Relaxed point defects in CoB (Pnma)

Each is one defect in a periodic cell, named by the atoms that it adds and removes. Nearby atoms may have rearranged, and its site needn't be the most stable one. Unless it was free, the lattice is the bulk crystal's, which may come from another functional.

Sb in place of one B atom (B47Co48Sb), relaxed in r2SCAN:
96
Lattice="-5.1139 0 7.7629 5.1139 0 7.7629 5.1139 9.1335 0" pbc="T T T"
B 4.913 8.17 1.296
Co 3.433 6.817 1.438
Co 1.793 2.436 2.406
Co 1.648 5.305 2.435
B 5.287 6.82 2.414
Sb 0.196 0.761 2.569
B 2.773 3.841 3.417
Co 4.209 5.342 3.391
B 2.657 6.806 3.401
Co 4.086 8.186 3.472
B 2.451 2.311 4.392
Co 0.923 3.794 4.381
B 2.384 5.32 4.38
Co 6.037 6.861 4.381
B 7.565 8.345 4.392
B 2.328 8.358 4.391
Co 1.071 0.761 4.614
Co -1.612 0.761 5.326
Co 3.472 0.761 5.322
Co 3.474 3.818 5.332
B -0.169 5.32 5.337
B 4.945 5.336 5.337
B -0.174 2.316 5.374
Co 3.449 6.815 5.36
B 4.939 8.34 5.374
Co 1.656 2.326 6.35
B 0.164 3.82 6.316
B 5.283 3.817 6.298
Co 1.645 5.314 6.311
Co 6.759 5.342 6.311
B 0.169 6.839 6.298
B 5.278 6.836 6.316
Co 6.77 8.33 6.35
Co 1.649 8.357 6.292
B 0.158 0.761 6.38
B -2.35 0.761 7.244
B 2.68 0.761 7.235
Co -0.903 2.289 7.276
Co 4.179 2.291 7.255
B -2.378 3.819 7.267
B 2.713 3.819 7.275
Co -0.905 5.338 7.263
Co 4.209 5.317 7.263
B 2.736 6.836 7.267
B 7.827 6.836 7.275
Co 4.211 8.367 7.276
Co 9.293 8.365 7.255
Co -4.146 0.761 8.116
B -2.704 2.302 8.212
Co 6.038 3.853 8.209
B 2.396 5.327 8.237
B 7.51 5.328 8.237
Co 0.924 6.802 8.209
B 2.41 8.354 8.212
Co 0.883 0.761 8.268
B 2.358 2.305 8.25
Co 0.904 3.821 8.269
Co 6.018 6.834 8.269
B 7.472 8.35 8.25
Co 3.282 0.761 9.147
B 4.913 2.486 9.059
Co -1.656 0.761 9.198
B -0.165 2.291 9.217
Co -1.608 3.837 9.187
Co 3.433 3.839 9.201
B -0.164 5.319 9.214
B 4.95 5.337 9.214
Co 3.506 6.819 9.187
B 4.949 8.365 9.217
B 0.155 0.761 10.192
Co 1.63 2.292 10.214
B 0.174 3.818 10.193
B 5.287 3.836 10.176
Co 1.648 5.351 10.198
B 5.288 6.838 10.193
Co 1.793 8.22 10.169
Co 6.744 8.364 10.214
B -2.328 0.761 11.146
Co -0.886 2.293 11.143
Co 4.228 8.363 11.143
B 2.696 0.761 11.181
Co 4.086 2.469 11.235
B 2.657 3.849 11.164
Co 4.209 5.313 11.154
B 2.773 6.815 11.18
Co 0.897 0.761 12.137
Co 0.885 3.824 12.14
B 2.384 5.335 12.143
Co 5.999 6.832 12.14
B 2.328 2.297 12.154
B -0.166 2.291 13.094
Co 3.449 3.841 13.123
Co 3.474 6.838 13.095
B 4.948 8.364 13.094
B 0.157 0.761 14.045
Co 1.649 2.299 14.055
